Relaxed point defects in SiAl2BeN4 (C2221)

Each is one defect in a periodic cell, named by the atoms that it adds and removes. Nearby atoms may have rearranged, and its site needn't be the most stable one. Unless it was free, the lattice is the bulk crystal's, which may come from another functional.

One N vacancy (Al32Be16N63Si16, net moment 1 μB), relaxed in r2SCAN:
127
Lattice="7.2623 -7.1535 -5.9751 14.5247 0 -11.9501 0 14.307 11.9501" pbc="T T T"
N 14.615 -5.829 -12.007
Al 16.885 -3.574 -11.951
N 18.258 -2.25 -12.004
N 14.609 -1.313 -11.904
Al 14.531 -4.798 -10.46
N 13.16 -3.516 -10.529
Be 14.522 -2.276 -10.458
Al 18.156 -1.225 -10.459
N 16.786 0.064 -10.536
Be 18.155 1.284 -10.467
N 15.885 -3.501 -10.387
N 19.524 0.058 -10.39
Al 12.17 -3.579 -8.96
N 14.418 -1.32 -9.012
Si 13.243 0.003 -8.961
Al 15.798 0 -8.962
N 18.051 2.233 -9.013
Al 19.443 3.526 -8.978
Si 16.878 3.558 -8.963
N 14.42 1.327 -8.911
Be 10.889 -1.294 -7.472
N 12.254 -0.064 -7.545
Al 10.889 1.225 -7.473
Be 14.523 2.29 -7.467
N 15.898 3.506 -7.545
Al 14.552 4.82 -7.47
N 9.526 -0.063 -7.405
N 13.175 3.537 -7.393
N 7.351 -5.828 -6.027
Al 9.617 -3.578 -5.98
N 10.993 -2.254 -6.025
Si 8.533 0.002 -6.001
Al 13.241 0.006 -5.974
N 14.624 1.328 -6.02
Si 12.179 3.588 -5.978
Al 16.877 3.571 -5.974
N 18.264 4.896 -6.025
N 7.363 -1.324 -5.934
N 11.006 2.263 -5.933
N 14.696 5.867 -5.94
N 5.892 -3.512 -4.562
N 9.534 0.077 -4.624
N 13.16 3.657 -4.557
Al 7.255 -4.795 -4.48
Be 7.281 -2.269 -4.483
Al 10.88 -1.213 -4.485
Be 10.878 1.3 -4.49
Al 14.514 2.362 -4.477
Be 14.55 4.891 -4.486
Al 18.147 5.945 -4.47
N 16.801 7.243 -4.482
Be 18.147 8.455 -4.47
N 8.632 -3.513 -4.405
N 12.247 0.068 -4.407
N 15.892 3.641 -4.404
N 19.519 7.222 -4.401
Al 4.913 -3.566 -2.985
N 7.213 -1.301 -3.037
Si 6.014 0.004 -2.984
Al 8.623 0.051 -3
N 10.771 2.25 -3.034
Si 9.608 3.579 -2.99
Al 12.159 3.558 -2.982
N 14.415 5.834 -3.038
Si 13.233 7.149 -2.989
Al 15.78 7.16 -2.969
N 18.062 9.423 -3.032
N 7.174 1.336 -2.935
N 10.787 4.898 -2.94
N 14.398 8.484 -2.932
N 5.016 -0.067 -1.568
N 8.622 3.519 -1.57
N 12.25 7.078 -1.568
N 15.885 10.667 -1.568
Be 3.639 -1.294 -1.493
Al 3.642 1.215 -1.492
Be 7.262 2.295 -1.49
Al 7.259 4.806 -1.491
Be 10.89 5.843 -1.492
Al 10.887 8.36 -1.488
Be 14.521 9.434 -1.491
Al 14.525 11.954 -1.49
N 2.263 -0.061 -1.417
N 5.895 3.518 -1.418
N 9.52 7.083 -1.413
N 13.148 10.674 -1.417
Si 1.27 0.003 -0.002
Al 6.021 0.007 0
N 7.353 1.358 -0.036
N 3.735 2.253 0.049
Si 4.909 3.579 -0.003
Al 9.612 3.566 0.002
N 10.992 4.887 -0.046
Al 13.244 7.146 0.002
Si 8.536 7.155 0.006
Si 12.177 10.708 0.012
N 7.357 5.836 0.055
N 10.995 9.4 0.054
N 5.897 3.649 1.415
N 9.525 7.218 1.424
Al 7.261 2.369 1.505
Be 7.253 4.881 1.498
Al 10.896 5.928 1.496
Be 10.893 8.442 1.505
N 8.625 3.654 1.578
N 12.268 7.212 1.579
N 7.137 5.84 2.949
N 10.791 9.404 2.941
N 3.548 4.872 3.031
Si 5.952 7.159 2.988
Al 8.524 7.158 2.993
N 7.13 8.477 3.046
Si 9.615 10.727 2.99
N 10.792 12.047 3.035
Be 3.922 5.668 4.446
N 4.922 7.046 4.41
N 8.622 10.663 4.403
Al 3.413 8.266 4.467
Be 7.247 9.441 4.484
Al 7.252 11.949 4.477
N 5.895 10.662 4.556
Si 1.357 7.246 5.988
Al 5.962 7.171 5.975
N 3.712 9.378 6.001
Si 4.898 10.705 5.966
Si 2.355 10.738 8.967
N 3.529 12.061 9.018
